Relaxed structures from a DFT study of the asymmetric 45.0° tilt grain boundary about [110], (-2 2 7)/(-5 5 3) in bcc Mo

They can include metastable forms and reference structures, such as a clean host or a free molecule. Learned potentials proposed many of the starting structures, and made any amorphous part.

A form of the boundary (Mo470), relaxed in r2SCAN:
470
Lattice="8.9117 0 0.0022 2.2279 16.9668 0.0074 4.4514 -1.6782 49.1502" pbc="T T T"
Mo 0 0 0
Mo 4.456 0 0
Mo 4.456 12.195 0.195
Mo 8.911 12.195 0.195
Mo 2.228 7.447 0.417
Mo 6.684 7.447 0.417
Mo 4.456 2.686 0.623
Mo 8.912 2.686 0.623
Mo 4.456 14.879 0.823
Mo 8.912 14.879 0.823
Mo 2.228 10.116 1.035
Mo 6.683 10.116 1.035
Mo 4.456 5.371 1.259
Mo 8.912 5.371 1.259
Mo 2.228 0.599 1.452
Mo 6.684 0.599 1.452
Mo 2.228 12.796 1.654
Mo 6.684 12.796 1.654
Mo 4.456 8.048 1.887
Mo 8.912 8.048 1.887
Mo 2.228 3.289 2.08
Mo 6.684 3.289 2.08
Mo 6.684 15.483 2.282
Mo 11.14 15.483 2.282
Mo 4.456 10.717 2.497
Mo 8.911 10.717 2.497
Mo 2.228 5.973 2.72
Mo 6.684 5.973 2.72
Mo 4.456 1.196 2.904
Mo 8.912 1.196 2.904
Mo 4.456 13.394 3.104
Mo 8.912 13.394 3.104
Mo 2.228 8.638 3.333
Mo 6.684 8.638 3.333
Mo 4.456 3.885 3.533
Mo 8.912 3.885 3.533
Mo 4.456 16.078 3.726
Mo 8.912 16.078 3.726
Mo 2.228 11.31 3.943
Mo 6.684 11.31 3.943
Mo 4.456 6.575 4.186
Mo 8.911 6.575 4.186
Mo 2.228 1.792 4.353
Mo 6.684 1.792 4.353
Mo 6.683 13.991 4.565
Mo 11.139 13.991 4.565
Mo 4.456 9.244 4.818
Mo 8.912 9.244 4.818
Mo 2.228 4.472 4.989
Mo 6.684 4.472 4.989
Mo 6.684 16.684 5.199
Mo 11.14 16.684 5.199
Mo 4.456 11.908 5.4
Mo 8.911 11.908 5.4
Mo 2.228 7.176 5.66
Mo 6.684 7.176 5.66
Mo 4.456 2.38 5.8
Mo 8.912 2.38 5.8
Mo 4.456 14.588 6.001
Mo 8.912 14.588 6.001
Mo 2.227 9.817 6.248
Mo 6.683 9.817 6.248
Mo 4.456 5.074 6.428
Mo 8.912 5.074 6.428
Mo 2.228 0.3 6.639
Mo 6.684 0.3 6.639
Mo 6.684 12.515 6.824
Mo 11.14 12.515 6.824
Mo 2.228 2.967 7.247
Mo 6.684 2.967 7.247
Mo 4.456 7.781 7.156
Mo 8.912 7.781 7.156
Mo 6.684 15.197 7.465
Mo 11.14 15.197 7.465
Mo 4.456 10.432 7.725
Mo 8.912 10.432 7.725
Mo 2.228 5.674 7.862
Mo 6.683 5.674 7.862
Mo 4.456 0.916 8.14
Mo 8.912 0.916 8.14
Mo 4.457 13.098 8.286
Mo 8.912 13.098 8.286
Mo 4.456 3.54 8.655
Mo 8.912 3.54 8.655
Mo 2.228 8.392 8.675
Mo 6.684 8.392 8.675
Mo 4.456 15.845 8.857
Mo 8.912 15.845 8.857
Mo 6.684 11.091 9.021
Mo 11.14 11.091 9.021
Mo 4.455 6.242 9.29
Mo 8.911 6.242 9.29
Mo 2.228 1.506 9.574
Mo 6.684 1.506 9.574
Mo 6.684 13.625 9.731
Mo 11.14 13.625 9.731
Mo 2.228 4.073 10.099
Mo 6.684 4.073 10.099
Mo 4.456 9.053 10.277
Mo 8.911 9.053 10.277
Mo 6.684 16.341 10.451
Mo 11.14 16.341 10.451
Mo 2.228 6.669 10.731
Mo 6.684 6.669 10.731
Mo 4.456 14.357 10.879
Mo 8.912 14.357 10.879
Mo 4.456 4.484 11.353
Mo 8.912 4.484 11.353
Mo 6.683 10.406 11.356
Mo 11.139 10.406 11.356
Mo 2.228 0.183 11.725
Mo 6.684 0.183 11.725
Mo 4.456 11.92 11.723
Mo 8.911 11.92 11.723
Mo 4.456 1.796 12.149
Mo 8.912 1.797 12.149
Mo 4.456 6.99 12.192
Mo 8.912 6.99 12.192
Mo 6.685 13.47 12.533
Mo 11.14 13.47 12.533
Mo 2.229 3.13 12.807
Mo 6.685 3.13 12.807
Mo 6.684 8.349 12.815
Mo 11.14 8.349 12.815
Mo 4.457 14.943 13.269
Mo 8.913 14.943 13.269
Mo 4.456 9.773 13.358
Mo 8.912 9.773 13.358
Mo 6.685 16.418 13.719
Mo 11.141 16.418 13.719
Mo 4.457 4.594 13.759
Mo 8.913 4.594 13.759
Mo 6.685 11.227 13.957
Mo 11.14 11.227 13.957
Mo 2.229 6.038 14.178
Mo 6.685 6.038 14.178
Mo 2.229 0.897 14.341
Mo 6.685 0.897 14.341
Mo 4.457 12.625 14.574
Mo 8.913 12.625 14.574
Mo 4.457 7.496 14.856
Mo 8.912 7.496 14.856
Mo 4.457 2.279 14.962
Mo 8.913 2.279 14.962
Mo 6.685 14.091 15.199
Mo 11.14 14.091 15.199
Mo 6.684 8.923 15.441
Mo 11.14 8.923 15.441
Mo 2.229 3.745 15.638
Mo 6.685 3.745 15.638
Mo 4.457 15.534 15.81
Mo 8.912 15.534 15.81
Mo 4.457 10.371 16.035
Mo 8.913 10.371 16.035
Mo 4.457 5.174 16.271
Mo 8.913 5.174 16.271
Mo 4.457 0.01 16.41
Mo 8.913 0.01 16.41
Mo 6.685 11.8 16.632
Mo 11.141 11.8 16.632
Mo 6.685 6.621 16.867
Mo 11.141 6.621 16.867
Mo 2.229 1.447 17.022
Mo 6.685 1.447 17.022
Mo 4.457 13.246 17.264
Mo 8.913 13.246 17.264
Mo 4.457 8.068 17.479
Mo 8.912 8.068 17.479
Mo 4.457 2.878 17.681
Mo 8.913 2.878 17.681
Mo 6.685 14.684 17.866
Mo 11.141 14.684 17.866
Mo 6.685 9.508 18.102
Mo 11.141 9.508 18.102
Mo 6.685 4.319 18.303
Mo 11.14 4.319 18.303
Mo 4.457 16.126 18.484
Mo 8.913 16.126 18.484
Mo 4.458 10.947 18.709
Mo 8.913 10.947 18.709
Mo 4.458 5.766 18.929
Mo 8.913 5.766 18.929
Mo 4.457 0.591 19.105
Mo 8.913 0.591 19.105
Mo 6.686 12.389 19.324
Mo 11.141 12.389 19.324
Mo 6.685 7.206 19.542
Mo 11.141 7.206 19.542
Mo 2.23 2.031 19.736
Mo 6.686 2.031 19.736
Mo 4.458 13.828 19.937
Mo 8.914 13.828 19.937
Mo 4.458 8.651 20.16
Mo 8.914 8.651 20.16
Mo 4.457 3.466 20.357
Mo 8.913 3.466 20.357
Mo 6.686 15.269 20.552
Mo 11.142 15.269 20.552
Mo 6.686 10.09 20.768
Mo 11.142 10.09 20.768
Mo 6.686 4.908 20.982
Mo 11.142 4.908 20.982
Mo 2.23 -0.266 21.173
Mo 6.685 -0.266 21.173
Mo 4.459 11.531 21.383
Mo 8.915 11.531 21.383
Mo 4.458 6.345 21.595
Mo 8.914 6.345 21.595
Mo 4.459 1.173 21.792
Mo 8.915 1.173 21.792
Mo 6.686 12.969 21.996
Mo 11.142 12.969 21.996
Mo 6.687 7.791 22.214
Mo 11.143 7.791 22.214
Mo 6.686 2.609 22.413
Mo 11.142 2.609 22.413
Mo 4.459 14.41 22.612
Mo 8.915 14.41 22.612
Mo 4.459 9.23 22.824
Mo 8.914 9.23 22.824
Mo 4.459 4.052 23.036
Mo 8.915 4.052 23.036
Mo 6.687 15.845 23.233
Mo 11.142 15.845 23.233
Mo 6.688 10.674 23.44
Mo 11.143 10.674 23.44
Mo 6.687 5.489 23.649
Mo 11.143 5.489 23.649
Mo 6.688 0.318 23.855
Mo 11.143 0.318 23.855
Mo 4.459 12.111 24.055
Mo 8.915 12.111 24.055
Mo 4.46 6.935 24.27
Mo 8.915 6.935 24.27
Mo 4.459 1.753 24.473
Mo 8.915 1.753 24.473
Mo 6.688 13.555 24.677
Mo 11.144 13.555 24.677
Mo 6.687 8.374 24.88
Mo 11.143 8.374 24.88
Mo 6.688 3.197 25.095
Mo 11.144 3.197 25.095
Mo 4.459 14.99 25.295
Mo 8.915 14.99 25.295
Mo 4.46 9.819 25.5
Mo 8.916 9.819 25.5
Mo 4.46 4.634 25.71
Mo 8.915 4.634 25.71
Mo 4.461 -0.536 25.917
Mo 8.916 -0.536 25.917
Mo 6.688 11.257 26.114
Mo 11.144 11.257 26.114
Mo 6.689 6.079 26.326
Mo 11.144 6.079 26.326
Mo 6.688 0.898 26.538
Mo 11.144 0.898 26.538
Mo 4.461 12.699 26.737
Mo 8.917 12.699 26.737
Mo 4.46 7.518 26.936
Mo 8.916 7.518 26.936
Mo 4.461 2.34 27.154
Mo 8.916 2.34 27.154
Mo 6.688 14.135 27.358
Mo 11.144 14.135 27.358
Mo 6.689 8.964 27.555
Mo 11.145 8.964 27.555
Mo 6.688 3.777 27.766
Mo 11.144 3.777 27.766
Mo 8.918 15.574 27.977
Mo 13.373 15.574 27.977
Mo 4.461 10.401 28.168
Mo 8.917 10.401 28.168
Mo 4.461 5.218 28.381
Mo 8.917 5.218 28.381
Mo 4.461 0.04 28.598
Mo 8.917 0.04 28.598
Mo 6.69 11.843 28.792
Mo 11.145 11.843 28.792
Mo 6.689 6.658 28.99
Mo 11.145 6.658 28.99
Mo 6.689 1.48 29.213
Mo 11.145 1.48 29.213
Mo 8.917 13.278 29.414
Mo 13.373 13.278 29.414
Mo 4.462 8.102 29.608
Mo 8.918 8.102 29.608
Mo 4.461 2.92 29.826
Mo 8.917 2.92 29.826
Mo 6.69 14.718 30.045
Mo 11.146 14.718 30.045
Mo 6.689 9.542 30.221
Mo 11.145 9.542 30.221
Mo 6.69 4.361 30.441
Mo 11.145 4.361 30.441
Mo 6.69 -0.817 30.666
Mo 11.146 -0.817 30.666
Mo 4.462 10.99 30.847
Mo 8.918 10.99 30.847
Mo 4.462 5.801 31.048
Mo 8.918 5.801 31.048
Mo 4.462 0.625 31.284
Mo 8.918 0.625 31.284
Mo 6.69 12.431 31.469
Mo 11.146 12.431 31.469
Mo 6.69 7.241 31.671
Mo 11.146 7.241 31.671
Mo 6.69 2.062 31.886
Mo 11.146 2.062 31.886
Mo 8.918 13.862 32.128
Mo 13.374 13.862 32.128
Mo 4.462 8.688 32.282
Mo 8.918 8.688 32.282
Mo 4.462 3.509 32.518
Mo 8.918 3.509 32.518
Mo 6.69 15.298 32.74
Mo 11.146 15.298 32.74
Mo 6.69 10.135 32.878
Mo 11.146 10.135 32.878
Mo 6.69 4.937 33.115
Mo 11.146 4.938 33.115
Mo 6.691 -0.226 33.34
Mo 11.146 -0.226 33.34
Mo 8.918 11.564 33.512
Mo 13.374 11.564 33.512
Mo 4.463 6.386 33.708
Mo 8.919 6.386 33.708
Mo 4.462 1.218 33.951
Mo 8.918 1.218 33.951
Mo 6.69 13.029 34.188
Mo 11.146 13.029 34.188
Mo 6.691 7.813 34.294
Mo 11.146 7.813 34.294
Mo 6.69 2.683 34.576
Mo 11.146 2.683 34.576
Mo 8.918 14.412 34.808
Mo 13.374 14.412 34.808
Mo 8.918 9.27 34.972
Mo 13.374 9.27 34.972
Mo 4.463 4.082 35.193
Mo 8.918 4.082 35.193
Mo 4.462 -1.11 35.431
Mo 8.918 -1.11 35.431
Mo 6.69 10.714 35.391
Mo 11.146 10.714 35.391
Mo 6.691 5.536 35.791
Mo 11.147 5.536 35.791
Mo 6.69 0.366 35.88
Mo 11.146 0.366 35.88
Mo 4.463 6.96 36.335
Mo 8.919 6.96 36.335
Mo 8.918 12.179 36.343
Mo 13.374 12.179 36.343
Mo 4.463 1.839 36.617
Mo 8.918 1.839 36.617
Mo 6.691 8.319 36.957
Mo 11.147 8.319 36.958
Mo 6.691 13.512 37.001
Mo 11.147 13.512 37
Mo 6.692 3.388 37.427
Mo 11.147 3.388 37.427
Mo 8.919 15.125 37.424
Mo 13.375 15.125 37.424
Mo 4.464 4.903 37.794
Mo 8.92 4.903 37.794
Mo 6.691 10.825 37.796
Mo 11.147 10.825 37.796
Mo 6.691 0.952 38.271
Mo 11.147 0.952 38.271
Mo 8.919 8.64 38.419
Mo 13.375 8.64 38.419
Mo 4.463 -1.033 38.699
Mo 8.919 -1.032 38.699
Mo 6.692 6.256 38.873
Mo 11.147 6.256 38.873
Mo 8.919 11.236 39.05
Mo 13.375 11.236 39.05
Mo 4.463 1.684 39.419
Mo 8.919 1.684 39.419
Mo 8.919 13.803 39.576
Mo 13.375 13.803 39.576
Mo 6.692 9.066 39.86
Mo 11.148 9.066 39.86
Mo 4.463 4.217 40.129
Mo 8.919 4.217 40.129
Mo 6.691 -0.536 40.292
Mo 11.147 -0.536 40.292
Mo 8.919 6.917 40.475
Mo 13.375 6.917 40.475
Mo 6.691 11.768 40.494
Mo 11.147 11.768 40.494
Mo 6.691 2.211 40.864
Mo 11.146 2.211 40.864
Mo 6.691 14.393 41.01
Mo 11.147 14.393 41.01
Mo 8.92 9.635 41.288
Mo 13.375 9.635 41.288
Mo 6.691 4.876 41.425
Mo 11.147 4.876 41.425
Mo 4.463 0.112 41.684
Mo 8.919 0.112 41.684
Mo 8.919 12.341 41.903
Mo 13.375 12.341 41.903
Mo 6.691 7.528 41.994
Mo 11.147 7.528 41.994
Mo 4.463 2.794 42.326
Mo 8.919 2.794 42.326
Mo 8.919 15.009 42.511
Mo 13.375 15.009 42.511
Mo 6.691 10.235 42.722
Mo 11.147 10.235 42.722
Mo 8.92 5.491 42.902
Mo 13.375 5.491 42.902
Mo 6.691 0.721 43.149
Mo 11.147 0.721 43.149
Mo 6.691 12.929 43.35
Mo 11.147 12.929 43.35
Mo 8.919 8.133 43.49
Mo 13.375 8.133 43.49
Mo 6.691 3.401 43.75
Mo 11.147 3.401 43.75
Mo 4.463 -1.375 43.95
Mo 8.919 -1.375 43.95
Mo 8.919 10.837 44.161
Mo 13.375 10.837 44.161
Mo 6.691 6.065 44.332
Mo 11.147 6.065 44.332
Mo 4.464 1.317 44.585
Mo 8.919 1.317 44.585
Mo 8.919 13.517 44.797
Mo 13.375 13.517 44.797
Mo 6.691 8.734 44.963
Mo 11.147 8.734 44.963
Mo 8.919 3.999 45.207
Mo 13.375 3.999 45.207
Mo 6.691 -0.769 45.424
Mo 11.147 -0.769 45.424
Mo 6.691 11.424 45.617
Mo 11.147 11.424 45.617
Mo 8.919 6.671 45.817
Mo 13.375 6.671 45.817
Mo 6.691 1.915 46.046
Mo 11.147 1.915 46.046
Mo 6.691 14.112 46.246
Mo 11.147 14.112 46.246
Mo 8.919 9.335 46.43
Mo 13.375 9.335 46.43
Mo 6.692 4.592 46.653
Mo 11.147 4.592 46.653
Mo 4.463 -0.174 46.868
Mo 8.919 -0.174 46.868
Mo 8.919 12.02 47.07
Mo 13.375 12.02 47.07
Mo 6.691 7.261 47.263
Mo 11.147 7.261 47.263
Mo 8.919 2.512 47.495
Mo 13.375 2.512 47.495
Mo 8.919 14.709 47.698
Mo 13.375 14.709 47.698
Mo 6.691 9.938 47.891
Mo 11.147 9.938 47.891
Mo 8.919 5.193 48.115
Mo 13.375 5.193 48.115
Mo 6.691 0.429 48.327
Mo 11.147 0.429 48.327
Mo 6.691 12.622 48.526
Mo 11.147 12.622 48.526
Mo 8.919 7.862 48.732
Mo 13.375 7.862 48.732
Mo 6.692 3.113 48.955
Mo 11.147 3.113 48.955
